Relaxed crystal structures

IrZn2Sb (P63/mmc), relaxed in r2SCAN+rVV10:
{"group": "P6_3/mmc", "cell": {"a": 4.234, "c": 10.084}, "sites": [["Ir", "2a", 0, 0, 0], ["Zn", "4f", "1/3", "2/3", 0.0781], ["Sb", "2b", 0, 0, 0.25]]}

IrZn2Sb (Pnma), relaxed in r2SCAN+rVV10:
{"group": "Pnma", "cell": {"a": 7.062, "b": 8.071, "c": 4.868}, "sites": [["Ir", "4c", 0.8543, 0.25, 0.9342], ["Sb", "4c", -0.0062, 0.25, 0.4334], ["Zn", "8d", 0.1575, 0.0486, 0.8712]]}

IrZn2Sb (R-3m), relaxed in r2SCAN+rVV10:
{"group": "R-3m", "cell": {"a": 4.178, "c": 28.927}, "sites": [["Ir", "6c", 0, 0, 0.2591], ["Sb", "6c", 0, 0, 0.4502], ["Zn", "6c", 0, 0, 0.0512], ["Zn", "6c", 0, 0, 0.3505]]}

IrZn2Sb (P-3m1), relaxed in r2SCAN+rVV10:
{"group": "P-3m1", "cell": {"a": 4.289, "c": 8.849}, "sites": [["Ir", "2d", "1/3", "2/3", 0.7673], ["Sb", "2d", "1/3", "2/3", 0.3701], ["Zn", "2c", 0, 0, 0.1784], ["Zn", "2d", "1/3", "2/3", 0.0562]]}

IrZn2Sb (P21/c), relaxed in r2SCAN+rVV10:
{"group": "P2_1/n", "cell": {"a": 6.723, "b": 6.703, "c": 6.359, "beta": 89.26}, "sites": [["Ir", "4e", 0.3473, 0.3478, 1.004], ["Sb", "4e", 0.1021, 0.0993, 0.1812], ["Zn", "4e", 0.1926, 0.2008, 0.677], ["Zn", "2c", 0, 0.5, 0], ["Zn", "2b", 0, 0.5, 0.5]]}

IrZn2Sb (P42nm), relaxed in r2SCAN+rVV10:
{"group": "P4_2nm", "cell": {"a": 6.634, "c": 7.003}, "sites": [["Ir", "4c", 0.3363, 0.3363, 0], ["Sb", "4c", 0.1495, 0.1495, 0.2615], ["Zn", "4c", 0.1463, 0.1463, 0.7413], ["Zn", "4b", 0, 0.5, -0.0196]]}

IrZn2Sb (P41212), relaxed in r2SCAN+rVV10:
{"group": "P4_12_12", "cell": {"a": 6.696, "c": 12.9}, "sites": [["Ir", "8b", 0.3489, 0.6553, 0.0037], ["Sb", "8b", 0.1012, 0.8945, 0.095], ["Zn", "8b", 0.2034, 0.8155, 0.8484], ["Zn", "8b", 0.0064, 0.4923, 0.0104]]}

IrZn2Sb (P-1), relaxed in r2SCAN+rVV10:
{"group": "P-1", "cell": {"a": 31.476, "b": 6.555, "c": 6.68, "alpha": 88.48, "beta": 90.26, "gamma": 89.51}, "sites": [["Ir", "2i", 0.0519, -0.0011, 0.1798], ["Ir", "2i", 0.052, 0.5009, 0.6797], ["Ir", "2i", 0.1389, 0.0033, 0.4126], ["Ir", "2i", 0.1394, 0.497, 0.9131], ["Ir", "2i", 0.2461, -0.0227, 0.7672], ["Ir", "2i", 0.2457, 0.5287, 0.2705], ["Ir", "2i", 0.3559, 0.9975, 0.1258], ["Ir", "2i", 0.3564, 0.5003, 0.6233], ["Ir", "2i", 0.44, 0.8123, 0.5936], ["Ir", "2i", 0.4388, 0.3144, 0.0899], ["Sb", "2i", 0.0664, 0.3636, 0.0407], ["Sb", "2i", 0.066, 0.1387, 0.5378], ["Sb", "2i", 0.0282, 0.6335, 0.3155], ["Sb", "2i", 0.0285, 0.8647, 0.8183], ["Sb", "2i", 0.1253, 0.6354, 0.551], ["Sb", "2i", 0.1253, 0.8594, 0.0564], ["Sb", "2i", 0.1664, 0.3693, 0.2783], ["Sb", "2i", 0.165, 0.1304, 0.7772], ["Sb", "2i", 0.2197, 0.6148, 0.8972], ["Sb", "2i", 0.2189, 0.8925, 0.4029], ["Zn", "2i", 0.2756, 0.9004, 0.1231], ["Zn", "2i", 0.2435, 0.3134, 0.5863], ["Zn", "2i", 0.2805, 0.6474, 0.5925], ["Zn", "2i", 0.2555, 0.2478, 0.0286], ["Zn", "2i", 0.3153, 0.1811, 0.7361], ["Zn", "2i", 0.3241, 0.6396, 0.2565], ["Zn", "2i", 0.3104, 0.2577, 0.3308], ["Zn", "2i", 0.3241, 0.7915, 0.844], ["Zn", "2i", 0.3608, 0.8773, 0.4953], ["Zn", "2i", 0.3586, 0.3697, -0.0046], ["Zn", "2i", 0.3983, 0.086, 0.8004], ["Zn", "2i", 0.4026, 0.5898, 0.3091], ["Zn", "2i", 0.3932, 0.2156, 0.4082], ["Zn", "2i", 0.399, 0.6976, 0.9225], ["Zn", "2i", 0.4357, 0.9327, 0.2], ["Zn", "2i", 0.4359, 0.4241, 0.6955], ["Zn", "2i", 0.4789, 0.0686, 0.8352], ["Zn", "2i", 0.4811, 0.5696, 0.3339], ["Zn", "2i", 0.4781, 0.1618, 0.4312], ["Zn", "2i", 0.4798, 0.663, 0.9299]]}

IrZn2Sb (Cmc21), relaxed in r2SCAN+rVV10:
{"group": "Cmc2_1", "cell": {"a": 3.837, "b": 132.36, "c": 5.338}, "sites": [["Ir", "4a", 0.5, 0.0095, 0.5129], ["Ir", "4a", 0, 0.0409, 0.7254], ["Ir", "4a", 0, 0.0602, 0.2382], ["Ir", "4a", 0.5, 0.0908, 0.0133], ["Ir", "4a", 0.5, 0.1119, 0.5], ["Ir", "4a", 0, 0.138, -0.0773], ["Ir", "4a", 0.5, 0.1628, 0.4248], ["Ir", "4a", 0, 0.1877, -0.0773], ["Ir", "4a", 0.5, 0.2126, 0.4233], ["Ir", "4a", 0, 0.2375, -0.077], ["Sb", "4a", 0.5, 0.1324, 0.612], ["Sb", "4a", 0.5, 0.1454, 0.1956], ["Sb", "4a", 0, 0.1564, 0.7212], ["Sb", "4a", 0, 0.1699, 0.1327], ["Sb", "4a", 0.5, 0.181, 0.6274], ["Sb", "4a", 0.5, 0.1947, 0.2168], ["Sb", "4a", 0, 0.2058, 0.7182], ["Sb", "4a", 0, 0.2195, 0.1286], ["Sb", "4a", 0.5, 0.2307, 0.6281], ["Sb", "4a", 0.5, 0.2444, 0.2178], ["Zn", "4a", 0, -0.0002, 0.2645], ["Zn", "4a", 0.5, 0.0104, 0.0107], ["Zn", "4a", 0, 0.0196, 0.2608], ["Zn", "4a", 0, 0.0204, 0.751], ["Zn", "4a", 0.5, 0.0309, -0.0207], ["Zn", "4a", 0.5, 0.03, 0.4887], ["Zn", "4a", 0, 0.0402, 0.2286], ["Zn", "4a", 0.5, 0.0507, -0.0187], ["Zn", "4a", 0.5, 0.0503, 0.4806], ["Zn", "4a", 0, 0.0608, 0.7383], ["Zn", "4a", 0.5, 0.0707, -0.0041], ["Zn", "4a", 0.5, 0.0703, 0.487], ["Zn", "4a", 0, 0.0807, 0.2533], ["Zn", "4a", 0, 0.0813, 0.7588], ["Zn", "4a", 0.5, 0.0913, 0.5089], ["Zn", "4a", 0, 0.1012, 0.262], ["Zn", "4a", 0, 0.1008, 0.7561], ["Zn", "4a", 0.5, 0.1106, 0.012], ["Zn", "4a", 0, 0.1221, 0.2394], ["Zn", "4a", 0, 0.1195, 0.7714]]}

IrZn2Sb (P63cm), relaxed in r2SCAN+rVV10:
{"group": "P6_3cm", "cell": {"a": 7.71, "c": 8.086}, "sites": [["Ir", "6c", 0.3297, 0, 0.75], ["Sb", "2a", 0, 0, 0.3079], ["Sb", "4b", "1/3", "2/3", 0.2263], ["Zn", "6c", 0.2666, 0, 0.0679], ["Zn", "6c", 0.3915, 0, 0.4387]]}

IrZn2Sb (C2/m), relaxed in r2SCAN+rVV10:
{"group": "C2/m", "cell": {"a": 65.333, "b": 8.012, "c": 5.244, "beta": 91.34}, "sites": [["Ir", "2a", 0, 0, 0], ["Ir", "2d", 0, 0.5, 0.5], ["Ir", "4i", 0.0385, 0, 0.4965], ["Ir", "4i", 0.1489, 0, 0.9698], ["Ir", "4i", 0.2499, 0, 0.9994], ["Ir", "4i", 0.3499, 0, 0.0276], ["Ir", "4i", 0.4581, 0, 0.9893], ["Ir", "8j", 0.0977, 0.2651, 0.5318], ["Ir", "8j", 0.1997, 0.2491, 0.4867], ["Zn", "2b", 0, 0.5, 0], ["Zn", "2c", 0, 0, 0.5], ["Zn", "4i", 0.0394, 0, 0.0001], ["Zn", "4i", 0.0786, 0, 0.417], ["Zn", "4i", 0.1096, 0, 0.7843], ["Zn", "4i", 0.1175, 0, 0.2719], ["Zn", "4i", 0.3805, 0, 0.7142], ["Zn", "4i", 0.387, 0, 0.1807], ["Zn", "4i", 0.4216, 0, 0.7279], ["Zn", "4i", 0.4246, 0, 0.2395], ["Zn", "4i", 0.4607, 0, 0.4899], ["Zn", "8j", 0.0191, 0.2541, 0.2501], ["Zn", "8j", 0.0207, 0.2537, 0.7539], ["Zn", "8j", 0.0581, 0.2414, 0.257], ["Zn", "8j", 0.061, 0.213, 0.7501], ["Zn", "8j", 0.0956, 0.2436, 0.0407], ["Sb", "4i", 0.1863, 0, 0.7726], ["Sb", "4i", 0.2138, 0, 0.2041], ["Sb", "4i", 0.2861, 0, 0.7941], ["Sb", "4i", 0.3132, 0, 0.2284], ["Sb", "8j", 0.1384, 0.249, 0.6659], ["Sb", "8j", 0.1642, 0.2487, 0.2441], ["Sb", "8j", 0.2363, 0.2502, 0.7086]]}

IrZn2Sb (P21), relaxed in r2SCAN+rVV10:
{"group": "P2_1", "cell": {"a": 8.053, "b": 5.255, "c": 25.86, "beta": 90.23}, "sites": [["Ir", "2a", 0.1203, 0, 0.3104], ["Ir", "2a", 0.126, 0.0015, 0.5631], ["Ir", "2a", 0.1265, 0.0786, 0.9309], ["Ir", "2a", 0.1289, 0.5729, 0.8313], ["Ir", "2a", 0.3721, 0.0794, 0.066], ["Ir", "2a", 0.3716, 0.5657, 0.1809], ["Ir", "2a", 0.3744, 0.4998, 0.6896], ["Ir", "2a", 0.3745, 0.5004, 0.4362], ["Zn", "2a", 0.1175, 0.8351, 0.216], ["Zn", "2a", 0.1205, 0.8271, 0.1206], ["Zn", "2a", 0.1229, 0.3286, 0.1267], ["Zn", "2a", 0.1243, 0.3287, 0.0274], ["Zn", "2a", 0.1271, 0.8241, 0.0241], ["Zn", "2a", 0.1276, 0.0628, 0.8266], ["Zn", "2a", 0.1303, 0.5787, 0.9282], ["Zn", "2a", 0.1321, 0.3033, 0.2299], ["Zn", "2a", 0.3694, 0.5798, 0.0775], ["Zn", "2a", 0.3717, 0.0711, 0.1675], ["Zn", "2a", 0.3734, 0.3349, 0.7839], ["Zn", "2a", 0.3752, 0.3335, 0.9752], ["Zn", "2a", 0.3784, 0.323, 0.8792], ["Zn", "2a", 0.3777, 0.8363, 0.9715], ["Zn", "2a", 0.3806, 0.8297, 0.8726], ["Zn", "2a", 0.3887, 0.8033, 0.7696], ["Sb", "2a", 0.1241, 0.7878, 0.404], ["Sb", "2a", 0.1254, 0.2158, 0.4716], ["Sb", "2a", 0.1264, 0.7598, 0.6506], ["Sb", "2a", 0.1271, 0.1898, 0.7169], ["Sb", "2a", 0.3733, 0.2704, 0.3455], ["Sb", "2a", 0.3725, 0.7121, 0.2814], ["Sb", "2a", 0.3763, 0.2883, 0.5959], ["Sb", "2a", 0.3758, 0.7153, 0.5279]]}

IrZn2Sb (Cm), relaxed in r2SCAN+rVV10:
{"group": "Cm", "cell": {"a": 65.324, "b": 8.017, "c": 5.244, "beta": 91.3}, "sites": [["Ir", "2a", 0, 0, 0.04], ["Ir", "2a", 0.5002, 0, 0.5446], ["Ir", "2a", 0.0384, 0, 0.493], ["Ir", "2a", 0.9615, 0, 0.4952], ["Ir", "2a", 0.1488, 0, 0.9636], ["Ir", "2a", 0.851, 0, 0.0233], ["Ir", "2a", 0.2499, 0, 0.993], ["Ir", "2a", 0.75, 0, -0.0057], ["Ir", "2a", 0.3499, 0, 0.0209], ["Ir", "2a", 0.65, 0, 0.9666], ["Ir", "2a", 0.4579, 0, 0.9839], ["Ir", "2a", 0.5418, 0, 0.0083], ["Ir", "4b", 0.0976, 0.2655, 0.5268], ["Ir", "4b", 0.9023, 0.2655, 0.4608], ["Ir", "4b", 0.1997, 0.2491, 0.4804], ["Ir", "4b", 0.8002, 0.2491, 0.5068], ["Zn", "2a", 0.4997, 0, 1.0389], ["Zn", "2a", 0.0001, 0, 0.539], ["Zn", "2a", 0.0392, 0, -0.002], ["Zn", "2a", 0.9607, 0, 0.9935], ["Zn", "2a", 0.0785, 0, 0.4125], ["Zn", "2a", 0.9216, 0, 0.5638], ["Zn", "2a", 0.1095, 0, 0.7784], ["Zn", "2a", 0.8902, 0, 0.2087], ["Zn", "2a", 0.1174, 0, 0.2665], ["Zn", "2a", 0.8826, 0, 0.7205], ["Zn", "2a", 0.3804, 0, 0.7076], ["Zn", "2a", 0.6195, 0, 0.2804], ["Zn", "2a", 0.3868, 0, 0.1742], ["Zn", "2a", 0.613, 0, 0.8137], ["Zn", "2a", 0.4217, 0, 0.7197], ["Zn", "2a", 0.5781, 0, 0.267], ["Zn", "2a", 0.4245, 0, 0.2323], ["Zn", "2a", 0.5753, 0, 0.7554], ["Zn", "2a", 0.461, 0, 0.4861], ["Zn", "2a", 0.5392, 0, 0.5089], ["Zn", "4b", 0.019, 0.2558, 0.2716], ["Zn", "4b", 0.9808, 0.2523, 0.7696], ["Zn", "4b", 0.0207, 0.2523, 0.774], ["Zn", "4b", 0.9795, 0.2545, 0.2645], ["Zn", "4b", 0.0579, 0.2416, 0.2529], ["Zn", "4b", 0.9418, 0.2403, 0.7341], ["Zn", "4b", 0.061, 0.2118, 0.7459], ["Zn", "4b", 0.9393, 0.2166, 0.241], ["Zn", "4b", 0.0956, 0.244, 0.0362], ["Zn", "4b", 0.9043, 0.2434, 0.952], ["Sb", "2a", 0.1862, 0, 0.7665], ["Sb", "2a", 0.8136, 0, 0.2208], ["Sb", "2a", 0.2137, 0, 0.198], ["Sb", "2a", 0.7862, 0, 0.7892], ["Sb", "2a", 0.286, 0, 0.7874], ["Sb", "2a", 0.7138, 0, 0.1998], ["Sb", "2a", 0.3131, 0, 0.2215], ["Sb", "2a", 0.6868, 0, 0.7657], ["Sb", "4b", 0.1383, 0.249, 0.6601], ["Sb", "4b", 0.8616, 0.249, 0.3273], ["Sb", "4b", 0.1641, 0.2487, 0.2381], ["Sb", "4b", 0.8357, 0.2488, 0.7492], ["Sb", "4b", 0.2362, 0.2502, 0.7026], ["Sb", "4b", 0.7636, 0.2502, 0.2847]]}

IrZn2Sb (Cmcm), relaxed in r2SCAN+rVV10:
{"group": "Cmcm", "cell": {"a": 4.088, "b": 8.501, "c": 8.086}, "sites": [["Ir", "4c", 0, 0.7069, 0.25], ["Sb", "4c", 0, 0.0128, 0.25], ["Zn", "8f", 0, 0.319, 0.0696]]}

IrZn2Sb (Cmc21), relaxed in r2SCAN+rVV10:
{"group": "Cmc2_1", "cell": {"a": 4.017, "b": 25.855, "c": 5.283}, "sites": [["Ir", "4a", 0.5, 0.0573, 0.5], ["Ir", "4a", 0, 0.1871, 0.9299], ["Sb", "4a", 0.5, 0.1586, 0.6336], ["Sb", "4a", 0.5, 0.2216, 0.1999], ["Zn", "4a", 0, 0.0053, 0.2632], ["Zn", "4a", 0.5, 0.0455, 0.0079], ["Zn", "4a", 0, 0.1073, 0.2427], ["Zn", "4a", 0, 0.092, 0.7674]]}

IrZn2Sb (Pmn21), relaxed in r2SCAN+rVV10:
{"group": "Pmn2_1", "cell": {"a": 4.106, "b": 19.239, "c": 5.255}, "sites": [["Ir", "2a", 0, 0.0838, 0], ["Ir", "2a", 0, 0.5847, 0.2499], ["Ir", "2a", 0, 0.7419, 0.9809], ["Zn", "2a", 0, 0.258, 0.2052], ["Zn", "2a", 0, 0.3424, 0.6133], ["Zn", "2a", 0, 0.4526, 0.0102], ["Zn", "2a", 0, 0.4717, 0.5069], ["Zn", "2a", 0, 0.6107, 0.7721], ["Zn", "2a", 0, 0.7061, 0.4577], ["Sb", "2a", 0, 0.1998, 0.7474], ["Sb", "2a", 0, 0.8725, 0.7847], ["Sb", "2a", 0, 0.9626, 0.2224]]}

IrZn2Sb (Cmc21), relaxed in r2SCAN+rVV10:
{"group": "Cmc2_1", "cell": {"a": 4.025, "b": 64.797, "c": 5.272}, "sites": [["Ir", "4a", 0.5, 0.0234, 0.75], ["Ir", "4a", 0, 0.0751, 0.2569], ["Ir", "4a", 0, 0.1226, 0.9878], ["Ir", "4a", 0.5, 0.1745, 0.506], ["Ir", "4a", 0, 0.2248, 0.0014], ["Sb", "4a", 0.5, 0.1401, 0.2545], ["Sb", "4a", 0, 0.1617, 0.7952], ["Sb", "4a", 0, 0.1889, 0.2251], ["Sb", "4a", 0.5, 0.2113, 0.7152], ["Sb", "4a", 0.5, 0.2387, 0.2871], ["Zn", "4a", 0, -0.0011, 0.0039], ["Zn", "4a", 0.5, 0.0177, 0.2521], ["Zn", "4a", 0, 0.0381, 0.0092], ["Zn", "4a", 0, 0.0405, 0.5078], ["Zn", "4a", 0.5, 0.0595, 0.0032], ["Zn", "4a", 0.5, 0.0646, 0.5212], ["Zn", "4a", 0, 0.0831, 0.7753], ["Zn", "4a", 0.5, 0.0975, 0.115], ["Zn", "4a", 0, 0.1114, 0.4618], ["Zn", "4a", 0.5, 0.1228, 0.7079]]}
